Relaxed structures: P21/m V2O5(001) on P63mc InN(0001)A

2 cells of V2O5(001) on 4 of InN(0001)A, with [1-10] along [11-20]; the film is strained by −0.2% and −1.9% in the plane and +2.0% along its normal. The learned potential PET-MAD placed the film on the substrate, for up to three pairs of terminations. DFT then relaxed up to 6 Å on each side of the interface, with the rest of the substrate held and the rest of the film rigid, and the same atoms of each slab alone.

The strained slab of P21/m V2O5(001) alone (60 O and 24 V atoms), relaxed in r2SCAN+rVV10:
84
Lattice="7.0808 0 0 -3.5404 6.1322 0 0 0 34.56" pbc="T T F"
O 1.952 2.893 6.633
O 0.182 5.96 6.633
O -0.028 1.769 8.017
O -1.798 4.835 8.017
V 1.589 2.687 8.133
V -0.181 5.753 8.133
O 2.472 1.16 8.739
O 0.701 4.226 8.739
O 4.934 0.544 8.942
O 3.163 3.61 8.943
V 6.264 1.318 9.473
V 4.493 4.384 9.473
O -1.444 3 9.945
O -3.214 6.066 9.945
O 0.985 2.347 10.369
O -0.786 5.413 10.369
V 2.136 0.966 10.843
V 0.366 4.032 10.843
O 3.464 1.736 11.385
O 1.694 4.801 11.384
O 5.919 1.132 11.584
O 4.147 4.197 11.584
V 5.017 2.691 12.189
V 3.247 5.757 12.189
O 1.335 0.506 12.286
O -0.435 3.571 12.286
O 4.69 2.549 13.71
O 1.886 2.813 13.704
O 2.92 5.615 13.71
O 0.116 5.879 13.704
O -0.021 1.805 15.15
V 1.584 2.691 15.246
O -1.791 4.871 15.15
V -0.186 5.757 15.246
O 2.475 1.202 15.865
O 0.705 4.268 15.865
O 4.916 0.641 15.988
O 3.146 3.707 15.988
V 6.256 1.312 16.599
V 4.485 4.378 16.599
O -1.468 2.995 17.07
O -3.239 6.061 17.07
O 0.996 2.387 17.477
O -0.774 5.453 17.477
V 2.121 1.006 17.95
V 0.351 4.072 17.95
O 3.461 1.674 18.562
O 1.691 4.74 18.562
O 5.905 1.114 18.683
O 4.135 4.18 18.683
V 5.025 2.689 19.303
V 3.254 5.755 19.303
O 1.319 0.51 19.399
O -0.451 3.576 19.399
O 4.722 2.567 20.845
O 1.918 2.831 20.838
O 2.952 5.633 20.845
O 0.147 5.897 20.838
O 0.01 1.823 22.285
O -1.76 4.889 22.285
V 1.628 2.696 22.368
V -0.142 5.762 22.368
O 2.508 1.2 22.966
O 0.737 4.266 22.966
O 4.958 0.594 23.18
O 3.188 3.66 23.18
V 6.282 1.359 23.724
V 4.511 4.425 23.724
O -1.419 3.04 24.187
O -3.189 6.106 24.187
O 1.023 2.396 24.63
O -0.747 5.462 24.63
V 2.156 1.003 25.105
V 0.386 4.069 25.105
O 3.484 1.776 25.636
O 1.714 4.842 25.636
O 5.948 1.162 25.831
O 4.178 4.228 25.831
V 5.054 2.706 26.441
V 3.283 5.772 26.441
O 1.369 0.55 26.553
O -0.402 3.616 26.553
O 4.698 2.513 27.943
O 2.928 5.579 27.943

The interface (32 In, 32 N, 60 O and 24 V atoms), relaxed in r2SCAN+rVV10:
148
Lattice="7.0808 0 0 -3.5404 6.1322 0 0 0 60.48" pbc="T T F"
In 5.3 1.017 7.139
N 5.31 1.019 9.33
N 1.77 1.018 9.544
N -0.001 4.084 9.539
N 3.542 4.084 9.544
In 0.01 2.048 10.006
In 3.529 2.047 10.01
In -1.77 5.106 9.952
In 1.77 5.094 10.008
N -0.009 2.038 12.207
N 3.55 2.038 12.21
N -1.771 5.11 12.193
N 1.77 5.12 12.209
In 1.77 1.017 12.827
In -0.004 4.089 12.827
In 3.545 4.089 12.827
In 5.311 1.021 12.858
N 1.77 1.022 15.016
N 5.311 1.022 15.016
N 0 4.088 15.016
N 3.54 4.088 15.016
In 0 2.044 15.71
In 3.54 2.044 15.71
In -1.77 5.11 15.71
In 1.77 5.11 15.71
N 0 2.044 17.877
N 3.54 2.044 17.877
N -1.77 5.11 17.877
N 1.77 5.11 17.877
In 1.77 1.022 18.571
In 5.311 1.022 18.571
In 0 4.088 18.571
In 3.54 4.088 18.571
N 1.77 1.022 20.739
N 5.311 1.022 20.739
N 0 4.088 20.739
N 3.54 4.088 20.739
In 0 2.044 21.433
In 3.54 2.044 21.433
In -1.77 5.11 21.433
In 1.77 5.11 21.433
N 0 2.044 23.6
N 3.54 2.044 23.6
N -1.77 5.11 23.6
N 1.77 5.11 23.6
In 1.77 1.022 24.294
In 5.311 1.022 24.294
In 0 4.088 24.294
In 3.54 4.088 24.294
N 5.311 1.025 26.442
N 1.773 1.028 26.46
N 0.004 4.093 26.46
N 3.535 4.087 26.471
In -1.767 5.115 27.096
In -0.017 2.038 27.169
In 3.559 2.028 27.178
In 1.764 5.138 27.178
N 0.065 2.088 29.286
N 3.496 2.06 29.324
N -1.775 5.112 29.328
N 1.761 5.073 29.324
In 3.524 4.082 29.764
In 1.761 1.033 29.881
In 0.004 4.085 29.881
O 1.657 0.961 32.04
O -0.134 4.063 32.039
O 4.983 2.935 33.432
O 3.232 5.968 33.433
V 1.251 0.751 33.602
V -0.522 3.822 33.601
O 0.373 2.292 34.138
O -1.382 5.367 34.157
O 2.85 1.691 34.36
O 1.089 4.741 34.36
V 4.175 2.449 34.921
V 2.406 5.512 34.921
O 5.345 1.079 35.329
O 3.578 4.147 35.346
O 0.71 0.443 35.741
O -1.06 3.507 35.741
V 0.066 2.112 36.259
V -1.704 5.178 36.262
O 1.402 2.885 36.794
O -0.368 5.95 36.798
O 3.868 2.275 36.987
O 2.096 5.343 36.987
V 4.712 0.735 37.6
V 2.943 3.802 37.599
O -0.731 1.649 37.678
O -2.501 4.714 37.682
O 4.408 0.594 39.122
O 1.604 0.858 39.116
O 2.638 3.661 39.122
O -0.166 3.924 39.116
O 5.007 2.916 40.562
O 3.237 5.982 40.562
V 1.302 0.736 40.657
V -0.468 3.803 40.657
O 0.423 2.313 41.276
O -1.347 5.379 41.276
O 2.864 1.752 41.399
O 1.094 4.818 41.399
V 4.203 2.423 42.01
V 2.433 5.489 42.01
O 5.33 1.04 42.481
O 3.56 4.106 42.481
O 0.714 0.432 42.889
O -1.056 3.498 42.889
V 0.069 2.117 43.362
V -1.701 5.183 43.362
O 1.409 2.785 43.973
O -0.361 5.852 43.973
O 3.853 2.226 44.094
O 2.083 5.292 44.094
V 4.743 0.734 44.715
V 2.972 3.8 44.715
O -0.733 1.622 44.81
O -2.503 4.688 44.81
O 1.635 0.876 46.25
O -0.135 3.942 46.25
O 4.44 0.613 46.256
O 2.67 3.679 46.256
O 5.039 2.935 47.696
O 3.269 6.001 47.696
V 1.346 0.741 47.779
V -0.425 3.808 47.779
O 0.455 2.312 48.378
O -1.315 5.378 48.378
O 2.906 1.706 48.591
O 1.136 4.771 48.591
V 4.229 2.47 49.136
V 2.459 5.536 49.136
O 5.38 1.085 49.599
O 3.61 4.152 49.599
O 0.741 0.441 50.041
O -1.029 3.507 50.041
V 0.104 2.115 50.517
V -1.666 5.181 50.517
O 1.432 2.887 51.048
O -0.338 5.953 51.048
O 3.896 2.273 51.242
O 2.126 5.339 51.242
V 4.771 0.751 51.853
V 3.001 3.817 51.853
O -0.684 1.661 51.964
O -2.454 4.727 51.964
O 4.416 0.558 53.354
O 2.646 3.624 53.354
